Relaxed surfaces of ZrMo2O8 (P-31c)

Miller indices refer to the conventional cell with roughly a = 10.4 Å, c = 12.1 Å. A slab's termination, or an adsorbate's site, needn't be the most stable one. Unless it was free, the lattice is the bulk crystal's, which may come from another functional.

A (11-22) slab (60 Mo, 240 O and 30 Zr atoms), relaxed in r2SCAN+D4:
330
Lattice="15.4643 0 0 0 17.5894 0 0 0 37.9289" pbc="T T F"
O 14.841 0.124 7.324
O 7.108 8.671 7.324
O 14.026 11.769 7.543
O 6.294 14.615 7.543
O 6.512 2.885 7.614
O 14.244 5.91 7.614
O 4.747 8.925 8.672
O 12.479 17.459 8.672
Mo 14.151 0.028 8.855
O 4.107 2.932 8.867
O 11.84 5.863 8.867
Mo 6.419 8.767 8.855
O 11.747 11.615 9.019
O 4.015 14.77 9.019
Mo 5.776 2.874 9.125
Mo 13.508 5.921 9.125
Mo 13.426 11.791 9.114
Mo 5.694 14.593 9.114
O 14.544 1.57 9.847
O 6.812 7.225 9.847
O 7.1 10.24 9.79
O 14.832 16.144 9.79
O 6.182 12.965 9.915
O 13.914 13.419 9.915
O 6.295 1.292 9.996
O 14.027 7.503 9.996
O 6.379 4.39 10.061
O 14.112 4.404 10.061
O 14.204 10.376 10.065
O 6.472 16.008 10.065
Zr 7.076 11.698 11.097
Zr 14.809 14.686 11.097
Zr 14.762 2.96 11.202
Zr 7.03 5.835 11.202
Zr 14.644 8.871 11.25
Zr 6.912 17.513 11.25
O 1.317 2.968 11.474
O 9.049 5.827 11.474
O 1.204 8.917 11.489
O 9.081 11.871 11.477
O 1.348 14.514 11.477
O 8.936 17.467 11.489
O 4.196 2.787 11.755
O 11.928 6.008 11.755
O 4.051 9.045 11.797
O 11.783 17.339 11.797
O 11.895 11.93 11.928
O 4.163 14.454 11.928
O 6.515 10.306 12.536
O 14.248 16.078 12.536
O 14.165 1.484 12.617
Mo 2.735 2.899 12.604
Mo 10.467 5.895 12.604
O 6.433 7.311 12.617
Mo 2.601 8.875 12.65
O 14.47 13.149 12.616
O 6.738 13.236 12.616
Mo 10.333 17.509 12.65
O 6.719 1.476 12.711
O 14.451 7.319 12.711
Mo 10.395 11.835 12.715
Mo 2.663 14.549 12.715
O 6.643 4.439 12.794
O 14.375 4.355 12.794
O 14.101 10.178 12.829
O 6.369 16.207 12.829
O 10.348 1.49 13.499
O 2.74 4.406 13.547
O 10.472 4.389 13.547
O 2.616 7.305 13.499
Mo 6.48 8.831 13.562
O 10.282 10.303 13.631
O 2.55 16.082 13.631
Mo 14.213 17.553 13.562
O 2.563 1.47 13.654
Mo 6.665 2.928 13.74
Mo 14.397 5.866 13.74
O 10.295 7.325 13.654
Mo 14.173 11.76 13.682
Mo 6.441 14.624 13.682
O 2.423 10.223 13.803
O 2.435 13.134 13.778
O 10.167 13.25 13.778
O 10.155 16.161 13.803
O 0.252 0.012 14.537
O 7.984 8.783 14.537
O 5.152 8.887 14.623
O 12.884 17.497 14.623
O 8.172 2.977 14.718
O 0.44 5.818 14.718
O 12.788 11.99 14.656
O 5.056 14.395 14.656
O 5.303 2.873 14.768
O 13.035 5.922 14.768
O 0.121 11.671 14.794
O 7.853 14.714 14.794
Zr 10.187 2.93 15.021
Zr 2.455 5.865 15.021
Zr 9.982 8.817 15.099
Zr 2.25 17.567 15.099
O 6.949 11.588 15.237
O 14.681 14.797 15.237
Zr 2.114 11.7 15.276
Zr 9.846 14.684 15.276
O 12.239 2.934 15.426
O 4.507 5.861 15.426
O 7.123 0.33 15.497
O 14.855 8.464 15.497
O 12.019 8.821 15.536
O 4.287 17.563 15.536
O 15.042 3.07 15.675
O 7.31 5.724 15.675
O 4.139 11.69 15.744
O 11.871 14.694 15.744
O 9.974 1.425 16.417
O 2.242 4.365 16.435
O 9.974 4.43 16.435
O 2.241 7.369 16.417
Mo 5.785 0.098 16.513
Mo 13.517 8.697 16.513
O 9.691 10.291 16.515
Mo 5.776 11.675 16.459
Mo 13.508 14.709 16.459
O 1.959 16.093 16.515
O 1.964 1.427 16.553
Mo 13.601 2.998 16.576
Mo 5.869 5.797 16.576
O 9.696 7.368 16.553
O 1.816 10.232 16.711
O 1.85 13.21 16.67
O 9.582 13.174 16.67
O 9.548 16.152 16.711
O 13.768 10.234 17.391
O 6.088 13.147 17.431
O 13.82 13.237 17.431
O 6.036 16.15 17.391
O 13.565 1.494 17.545
Mo 2.003 2.952 17.499
Mo 9.735 5.843 17.499
O 5.833 7.301 17.545
O 5.94 10.242 17.514
O 13.672 16.142 17.514
Mo 9.802 0.094 17.594
O 5.694 4.36 17.63
O 13.426 4.435 17.63
Mo 2.07 8.701 17.594
Mo 9.879 11.689 17.618
Mo 2.146 14.695 17.618
O 5.677 1.449 17.675
O 13.409 7.346 17.675
O 11.512 11.752 18.331
O 3.78 14.632 18.331
O 0.591 3.115 18.436
O 8.323 5.68 18.436
O 8.478 0.351 18.631
O 3.374 2.875 18.639
O 11.106 5.92 18.639
O 0.746 8.444 18.631
O 3.561 8.865 18.562
O 11.293 17.519 18.562
O 8.704 11.605 18.845
Zr 13.535 11.723 18.817
Zr 5.803 14.661 18.817
O 0.972 14.779 18.845
Zr 13.338 0 18.964
Zr 5.606 8.795 18.964
O 10.239 2.81 19.084
Zr 5.409 2.929 19.112
Zr 13.141 5.866 19.112
O 2.507 5.984 19.084
O 10.466 9.146 19.298
O 0.106 11.67 19.29
O 7.838 14.714 19.29
O 2.733 17.239 19.298
O 15.382 0.07 19.367
O 7.65 8.725 19.367
O 2.888 11.91 19.493
O 10.62 14.474 19.493
O 7.431 2.958 19.598
O 15.163 5.837 19.598
Mo 9.065 2.895 20.311
Mo 1.333 5.9 20.311
Mo 9.141 8.889 20.335
O 13.267 10.244 20.254
O 5.517 13.23 20.299
O 13.249 13.155 20.299
O 5.535 16.14 20.254
Mo 1.409 17.495 20.335
O 13.003 1.447 20.415
O 5.271 7.347 20.415
O 5.378 10.289 20.383
Mo 1.476 11.746 20.43
Mo 9.208 14.638 20.43
O 13.11 16.096 20.383
O 5.175 1.439 20.538
O 5.123 4.443 20.498
O 12.855 4.352 20.498
O 12.907 7.355 20.538
O 1.663 1.437 21.218
O 9.395 7.358 21.218
O 1.629 4.415 21.259
O 9.361 4.379 21.259
O 9.252 1.496 21.414
O 1.52 7.298 21.414
Mo 13.158 8.893 21.416
O 1.515 10.222 21.376
Mo 5.342 11.793 21.353
Mo 13.074 14.592 21.353
O 9.247 16.162 21.376
Mo 5.426 17.491 21.416
Mo 13.167 2.881 21.469
Mo 5.435 5.914 21.469
O 8.97 10.22 21.512
O 1.237 13.16 21.494
O 8.969 13.224 21.494
O 1.238 16.164 21.512
O 14.804 2.895 22.185
O 7.072 5.899 22.185
O 3.901 11.865 22.254
O 11.634 14.519 22.254
O 6.925 0.026 22.393
O 14.657 8.768 22.393
O 11.82 9.125 22.432
O 4.088 17.259 22.432
O 6.704 11.728 22.503
O 14.436 14.656 22.503
O 11.995 2.793 22.692
Zr 1.365 2.905 22.653
Zr 9.097 5.889 22.653
O 4.262 6.002 22.692
Zr 8.961 0.022 22.83
Zr 1.229 8.772 22.83
Zr 8.756 11.725 22.908
Zr 1.024 14.659 22.908
O 3.359 2.876 23.135
O 11.091 5.919 23.135
O 13.641 11.667 23.16
O 10.771 11.772 23.211
O 3.039 14.612 23.211
O 5.908 14.717 23.16
O 13.791 0.092 23.306
O 6.155 3.195 23.273
O 13.887 5.6 23.273
O 6.059 8.703 23.306
O 3.227 8.806 23.392
O 10.959 17.578 23.392
O 1.056 1.429 24.126
O 8.788 7.366 24.126
Mo 4.77 2.966 24.247
O 1.044 4.339 24.151
O 8.776 4.456 24.151
Mo 12.502 5.829 24.247
Mo 12.278 11.723 24.189
Mo 4.546 14.661 24.189
O 8.661 1.508 24.298
O 0.929 7.287 24.298
O 0.916 10.264 24.275
O 8.648 16.12 24.275
Mo 12.463 0.037 24.367
Mo 4.731 8.758 24.367
O 8.595 10.285 24.43
O 0.739 13.2 24.382
O 8.472 13.184 24.382
O 0.863 16.099 24.43
O 4.843 1.383 25.1
O 12.575 7.412 25.1
O 4.568 13.15 25.135
O 12.3 13.234 25.135
Mo 8.548 3.041 25.214
Mo 0.816 5.754 25.214
O 12.224 10.271 25.218
O 4.492 16.114 25.218
Mo 0.878 0.08 25.279
O 4.473 4.354 25.312
O 12.205 4.441 25.312
Mo 8.61 8.715 25.279
O 4.778 10.278 25.311
Mo 0.744 11.694 25.325
Mo 8.476 14.69 25.325
O 12.51 16.106 25.311
O 12.428 1.511 25.393
O 4.696 7.284 25.393
O 7.048 3.135 26.001
O 14.78 5.659 26.001
O 14.893 0.251 26.132
O 7.16 8.544 26.132
O 14.748 11.582 26.174
O 7.016 14.802 26.174
O 2.275 0.122 26.44
O 10.008 8.672 26.44
O 9.863 3.076 26.452
O 2.131 5.719 26.452
O 2.163 11.763 26.455
O 9.895 14.621 26.455
Zr 4.3 0.076 26.679
Zr 12.032 8.719 26.679
Zr 4.181 11.755 26.727
Zr 11.914 14.629 26.727
Zr 11.867 2.904 26.832
Zr 4.135 5.891 26.832
O 4.739 1.581 27.864
O 12.472 7.213 27.864
O 12.649 10.086 27.933
O 4.832 13.199 27.868
O 12.564 13.185 27.868
O 4.916 16.298 27.933
O 12.762 4.17 28.014
O 5.029 4.624 28.014
O 11.843 1.446 28.139
O 4.111 7.349 28.139
O 4.399 10.364 28.082
O 12.131 16.02 28.082
Mo 5.517 2.996 28.815
Mo 13.249 5.799 28.815
Mo 13.167 11.669 28.804
Mo 5.435 14.715 28.804
O 7.196 2.82 28.91
O 14.928 5.975 28.91
Mo 4.792 8.823 29.074
O 14.836 11.727 29.062
O 7.104 14.658 29.062
Mo 12.524 17.561 29.074
O 14.196 0.13 29.257
O 6.464 8.665 29.257
O 12.431 11.679 30.315
O 4.699 14.705 30.315
O 4.918 2.974 30.386
O 12.65 5.82 30.386
O 4.103 8.919 30.605
O 11.835 17.465 30.605

A (10-10) slab (24 Mo, 96 O and 12 Zr atoms), relaxed in r2SCAN+D4 with the first 52 atoms held:
132
Lattice="10.1553 0 0 0 11.6625 0 0 0 32.5591" pbc="T T F"
O 4.19 0.884 13.332
O 5.966 4.947 13.332
O 9.267 6.715 13.332
O 4.215 7.28 13.297
O 5.94 10.214 13.297
O 0.888 10.778 13.332
O 9.293 1.448 13.367
O 0.862 4.383 13.367
O 1.379 8.225 14.562
O 8.776 9.269 14.562
Mo 8.566 7.588 14.725
Mo 1.589 9.906 14.725
O 6.791 0.884 14.761
O 3.365 4.947 14.761
Zr 5.078 6.123 14.798
O 6.808 7.28 14.801
O 3.347 10.214 14.801
Zr 5.078 11.371 14.798
Mo 8.348 1.756 14.85
Mo 1.807 4.075 14.85
O 2.053 2.393 14.951
O 8.102 3.438 14.951
O 9.323 1.195 16.242
O 0.833 4.637 16.242
O 4.253 0.884 16.299
O 5.903 4.947 16.299
O 9.283 7.026 16.264
O 4.209 7.28 16.295
O 5.946 10.214 16.295
O 0.872 10.468 16.264
O 6.723 2.393 17.34
O 3.432 3.438 17.34
Mo 3.397 1.756 17.603
Mo 6.759 4.075 17.603
Zr 0 0 17.729
Zr 0 5.831 17.729
O 1.705 7.026 17.707
O 8.451 10.468 17.707
O 1.705 1.195 17.752
O 8.451 4.637 17.752
Mo 3.397 7.588 17.855
Mo 6.759 9.906 17.855
O 6.723 8.225 18.118
O 3.432 9.269 18.118
O 9.283 1.195 19.194
O 4.209 1.448 19.164
O 5.946 4.383 19.164
O 0.872 4.637 19.194
O 4.253 6.715 19.159
O 9.323 7.026 19.217
O 0.833 10.468 19.217
O 5.903 10.778 19.159
O 9.391 7.389 7.606
O 0.764 10.105 7.606
O 8.821 2.428 7.72
O 1.334 3.403 7.72
O 6.648 0.775 8.594
O 3.507 5.056 8.594
O 6.709 6.815 8.576
O 3.446 10.679 8.576
Mo 8.431 7.48 8.986
Mo 1.724 10.014 8.986
Mo 7.996 1.965 9.105
Mo 2.159 3.867 9.105
Zr 5.043 6.086 9.338
Zr 5.112 11.407 9.338
O 1.843 8.366 9.462
O 8.312 9.128 9.462
O 2.867 2.428 9.801
O 7.288 3.403 9.801
O 9.137 1.303 10.338
O 1.018 4.528 10.338
O 9.203 6.545 10.344
O 0.952 10.949 10.344
O 4.26 7.505 10.446
O 5.895 9.989 10.446
O 4.602 0.915 10.734
O 5.553 4.917 10.734
Zr 10.146 0.269 11.834
Zr 0.009 5.562 11.834
O 1.702 6.825 11.927
Mo 3.202 7.772 11.914
Mo 6.953 9.721 11.914
O 8.454 10.669 11.927
O 1.713 1.433 12.012
Mo 3.458 1.76 11.959
Mo 6.697 4.072 11.959
O 8.442 4.398 12.012
O 7.218 8.054 12.042
O 2.937 9.439 12.042
O 6.467 2.424 12.268
O 3.688 3.407 12.268
O 6.752 1.554 20.446
O 3.403 4.277 20.446
O 2.049 8.132 20.359
O 8.106 9.362 20.359
Mo 8.289 7.683 20.52
Mo 1.867 9.811 20.52
O 6.745 6.821 20.641
O 3.41 10.672 20.641
Zr 5.085 0.294 20.706
Mo 8.489 1.837 20.66
O 1.365 2.322 20.677
O 8.79 3.51 20.677
Mo 1.666 3.995 20.66
Zr 5.07 5.538 20.706
O 9.426 0.707 21.796
O 0.729 5.124 21.796
O 4.011 6.485 22.142
O 9.237 7.486 22.064
O 0.918 10.008 22.064
O 6.145 11.009 22.142
O 4.049 1.31 22.18
O 6.106 4.521 22.18
O 7.774 2.291 22.88
O 2.381 3.541 22.88
Zr 10.129 6.144 23.199
O 6.777 8.412 23.2
O 3.379 9.082 23.2
Zr 0.026 11.349 23.199
Mo 2.936 1.979 23.44
Mo 7.219 3.852 23.44
Mo 3.362 7.417 23.584
Mo 6.793 10.076 23.584
O 1.479 0.878 23.853
O 8.676 4.954 23.853
O 1.583 6.92 24.022
O 8.572 10.574 24.022
O 3.784 2.233 24.864
O 6.372 3.599 24.864
O 4.347 7.174 24.929
O 5.808 10.32 24.929

A (11-21) slab (36 Mo, 144 O and 18 Zr atoms), relaxed in r2SCAN+D4 with the first 144 atoms held:
198
Lattice="15.4643 0 0 -5.461 14.468 0 0 0 33.9327" pbc="T T F"
O 12.725 0.15 12.1
O 5.561 12.151 12.106
O 4.993 0.108 12.156
O 8.142 5.09 12.233
O 2.053 7.492 12.198
O 3.745 9.912 12.234
O 2.085 0.297 12.256
O 3.793 2.723 12.314
O 0.145 5.245 12.308
O 13.943 2.79 12.365
O 5.221 5.301 12.423
O 6.887 7.739 12.387
O 11.212 10.024 12.365
O -1.788 8.551 12.548
O 8.341 10.229 12.516
O 10.048 12.693 12.521
O 10.167 3.19 12.922
O 1.814 13.288 13.165
Mo 4.157 4.165 13.305
Mo -3.033 9.289 13.444
Zr 5.826 13.792 13.358
Mo -4.495 13.953 13.389
Mo 7.575 8.955 13.505
Zr 2.271 9.122 13.475
Mo 9.037 4.291 13.56
Zr -1.283 4.451 13.591
Mo 0.385 14.079 13.644
O 2.728 4.956 13.784
O -0.164 0.586 14.028
O 9.959 5.55 14.428
O 11.666 8.015 14.434
O 6.33 9.693 14.401
O 7.268 12.799 14.483
O -0.679 12.942 14.526
O 11.525 0.985 14.584
O 6.211 1.052 14.635
O 3.719 8.093 14.561
O 8.795 8.22 14.585
O -2.345 10.505 14.562
O 4.397 12.999 14.642
O 0.187 3.479 14.692
O 7.919 3.479 14.693
O 0.798 8.332 14.715
O -3.6 13.154 14.716
O 12.742 3.626 14.849
O 5.01 3.668 14.794
O -1.019 6.093 14.843
O 2.49 10.752 14.751
O 2.435 1.694 14.876
O 6.212 6.87 15.249
O 9.279 11.119 15.493
Mo 3.177 12.148 15.633
Mo 11.89 2.319 15.717
Zr 10.223 7.188 15.686
Mo 1.305 2.598 15.772
Mo -0.097 7.259 15.833
Zr -2.127 12.162 15.802
Zr 6.449 2.669 15.919
Mo 4.783 7.538 15.888
Mo 8.034 12.177 15.972
O 1.932 13.206 16.112
O 10.46 2.987 16.356
O -1.227 8.163 16.729
O 2.227 3.764 16.761
O 3.93 6.231 16.756
O 11.662 6.189 16.811
O 0.41 1.525 16.89
O 1.021 6.378 16.913
O 8.753 6.378 16.912
O -0.653 11.171 16.888
O 8.722 13.573 16.854
O 7.878 1.637 17.02
O 12.953 1.764 17.044
O 10.461 8.805 16.97
O 5.147 8.872 17.021
O 6.814 11.326 16.963
O -1.908 13.82 17.043
O -3.574 11.383 17.079
O 3.943 11.526 17.122
O 10.342 0.164 17.203
O 5.006 1.842 17.171
O 6.713 4.307 17.177
O 1.372 9.271 17.577
O -1.52 4.901 17.821
Zr 2.491 5.406 18.014
Mo 7.635 5.566 18.045
Mo 10.826 10.246 17.961
Zr 14.401 0.735 18.13
Mo 9.097 0.902 18.1
Mo 4.24 0.568 18.161
Mo 0.242 10.372 18.216
Zr 5.386 10.532 18.247
Mo 12.515 5.692 18.3
O 9.397 11.037 18.44
O 6.505 6.667 18.683
O 2.996 1.306 19.057
O 3.934 4.413 19.139
O 1.164 11.632 19.084
O 2.87 14.096 19.089
O 9.785 2.118 19.218
O 11.451 4.556 19.182
O 2.729 7.067 19.24
O -5.076 14.174 19.216
O -0.001 14.301 19.24
O 1.063 4.612 19.297
O -2.585 7.134 19.291
O -0.877 9.56 19.349
O 6.855 9.56 19.348
O -0.845 2.365 19.407
O 8.53 4.767 19.372
O 11.679 9.749 19.449
O 7.466 14.413 19.371
O 9.104 7.775 19.531
O 3.947 9.707 19.504
O 5.65 12.174 19.499
O -2.583 12.951 19.905
O 5.944 2.732 20.149
Mo -0.157 3.762 20.289
Zr 1.428 13.269 20.342
Mo 3.094 8.4 20.373
Mo 7.974 8.679 20.428
Zr 10.003 3.776 20.458
Mo 6.572 13.341 20.488
Mo -4.013 13.62 20.543
Mo 4.7 3.79 20.627
Zr -2.346 8.75 20.574
O -1.402 4.819 20.767
O 1.665 9.068 21.011
O 8.896 9.845 21.417
O 10.599 12.312 21.412
O 5.442 14.245 21.385
O 5.387 5.186 21.509
O 7.079 7.606 21.545
O 7.127 0.418 21.625
O 3.48 2.94 21.619
O -0.042 12.46 21.567
O 7.69 12.459 21.568
O 1.813 0.485 21.676
O 8.556 2.996 21.734
O 10.222 5.433 21.698
O 4.158 7.845 21.7
O 0.609 3.139 21.777
O 11.675 7.924 21.827
O -2.082 10.388 21.832
O 5.719 3.178 7.48
O 6.83 9.402 7.736
O 9.23 8.222 7.878
O 3.6 4.771 7.996
Mo 4.759 3.789 8.719
Mo 7.974 8.821 8.823
O -1.415 11.107 9.157
O 3.994 2.291 9.587
O 12.965 1.891 9.795
O 5.904 4.778 9.842
O 0.799 6.497 9.817
O 7.408 7.275 9.771
O 8.839 10.195 9.823
O 3.976 11.449 9.787
O -2.009 13.858 9.909
O -4.116 11.675 10.092
Mo -2.313 12.059 10.217
O 6.088 9.769 10.483
O -0.201 0.698 10.79
O 2.777 4.938 10.933
Zr 3.566 1.047 11.015
Zr 6.699 6.051 11.107
Mo 4.85 10.805 11.076
Mo 13.749 1.385 11.202
Zr 9.847 11.04 11.244
Mo 1.472 6.009 11.278
O -1.832 11.666 11.824
O 13.832 0.835 22.109
Mo 7.373 1.929 22.654
Zr 9.123 11.541 22.689
Mo -1.288 11.781 22.73
Zr 5.567 6.834 22.825
Zr 1.992 2.136 22.917
Mo 10.667 6.783 22.857
O 5.91 2.772 23
O -2.466 12.956 23.142
O 9.261 7.575 23.449
Mo 14.37 0.525 23.716
O 9.187 13.169 23.84
O 0.482 1.444 24.024
O 8.068 1.472 24.116
O 4.656 5.641 24.09
O 11.579 6.193 24.146
O 8.688 10.3 24.11
O -0.538 11.227 24.138
O 6.461 7.93 24.162
O 3.004 2.976 24.346
O 13.162 1.028 24.776
Mo 7.708 9.005 25.11
Mo 4.136 4.221 25.214
O 5.464 3.483 25.936
O 6.704 9.968 26.055
O 8.655 8.14 26.196
O 3.225 4.903 26.453

A (10-11) slab (24 Mo, 96 O and 12 Zr atoms), relaxed in r2SCAN+D4 with the first 74 atoms held:
132
Lattice="10.1553 0 0 5.0776 14.6069 0 0 0 31.9564" pbc="T T F"
O 6.723 11.457 11.691
O 10.988 13.909 12.165
O 13.588 12.291 12.32
O 3.365 6.819 12.398
O 9.283 9.384 12.45
O 5.903 14.123 12.398
O 1.731 2.28 12.606
O 4.209 9.604 12.578
Mo 3.488 2.572 12.73
Mo 6.759 12.641 12.914
O 6.457 3.178 12.984
Zr 5.078 7.779 13.077
O 11.018 5.529 13.172
O 8.451 13 13.37
O 5.966 5.958 13.539
O 4.206 1.196 13.621
O 3.698 4.012 13.613
O 9.287 1.381 13.798
O 6.808 8.705 13.771
Mo 8.566 8.905 14.017
Mo 6.667 4.423 14.126
Zr 10.155 13.967 14.072
O 5.946 11.947 14.345
O 8.425 4.623 14.373
O 11.535 9.316 14.53
O 11.027 12.132 14.522
O 9.267 7.37 14.604
O 6.782 0.328 14.773
O 4.215 7.8 14.971
Zr 10.155 5.549 15.066
Mo 8.474 0.687 15.23
O 8.776 10.15 15.159
Mo 11.745 10.756 15.413
O 13.502 11.048 15.538
O 11.024 3.724 15.565
O 5.95 3.945 15.694
O 11.868 6.509 15.745
O 14.408 13.812 15.746
O 1.645 1.037 15.823
O 9.323 14.026 15.979
Zr 5.078 11.97 16.237
Mo 3.27 7.152 16.342
O 8.51 1.871 16.452
Mo 1.681 2.538 16.626
O 5.94 10.143 16.738
O 3.373 3.076 16.845
O 7.13 7.6 16.806
O 9.33 5.583 16.973
O 6.791 12.887 16.974
O 4.245 5.866 17.114
O 11.043 10.614 17.051
O 3.025 8.434 17.434
Mo 8.348 13.637 17.428
Zr 5.078 4.016 17.583
Mo 6.885 9.003 17.738
O 12.208 14.206 17.731
O 5.91 2.167 18.051
O 4.19 12.026 18.115
O 10.98 2.45 18.192
O 8.442 9.753 18.192
O 6.782 4.957 18.32
O 3.025 0.433 18.36
O 9.293 12.497 18.427
Mo 8.474 5.494 18.54
O 11.801 6.162 18.713
Mo 6.885 0.881 18.824
Zr 10.155 10.67 18.929
O 5.91 8.614 19.187
O 8.51 6.995 19.342
O 8.442 1.524 19.42
O 10.98 8.827 19.42
O 4.206 4.088 19.472
O 9.287 4.309 19.6
O 11.886 11.592 19.628
O 11.011 2.639 7.465
O 1.962 0.167 7.665
Mo 1.88 1.682 8.404
O 3.656 2.401 8.37
O 5.971 8.564 8.484
O 7.233 6.242 9.144
O 9.628 4.957 9.331
Zr 5.301 2.446 9.434
O 6.803 3.666 9.54
O 6.076 0.628 9.635
Mo 6.943 7.863 9.658
O 8.611 8.779 9.703
O 12.196 12.654 9.861
O 1.119 1.436 10.085
O 4.361 10.909 10.082
Mo 8.364 4.479 10.343
Mo 12.06 14.091 10.738
O 11.104 7.231 10.847
Zr 10.248 9.003 10.774
O 2.327 4.661 10.893
O 8.554 0.247 11.029
O 11.827 10.144 10.966
O 4.321 2.617 11.125
O 9.084 3.023 11.228
O 6.009 7.804 11.226
Mo 13.563 10.787 11.461
O 8.205 5.652 11.592
Zr 10.15 1.395 11.769
Mo 12.053 6.009 11.82
Mo 13.602 12.045 19.735
Mo 11.821 7.333 19.981
O 5.815 0.146 20.099
Zr 10.196 2.449 20.143
O 6.244 12.689 20.288
O 13.612 13.57 20.455
O 3.4 7.763 20.646
O 1.148 0.864 20.69
O 9.115 10.601 20.72
O 1.564 3.741 20.759
O 4.164 10.719 20.788
Zr 4.953 8.931 20.877
Mo 3.312 3.915 21.019
O 6.349 2.638 21.182
O 10.95 6.692 21.272
Mo 6.672 13.863 21.489
Zr 4.972 0.806 21.784
O 3.792 2.416 21.914
O 8.523 14.213 21.885
O 9.148 2.347 21.96
O 3.609 5.256 21.992
O 6.573 9.209 21.978
Mo 8.064 10.363 22.187
Mo 7.445 2.411 22.549
O 7.473 11.919 22.633
O 5.588 13.804 22.778
O 6.516 0.89 23.102
O 9.016 9.802 23.456
O 7.255 3.672 23.649
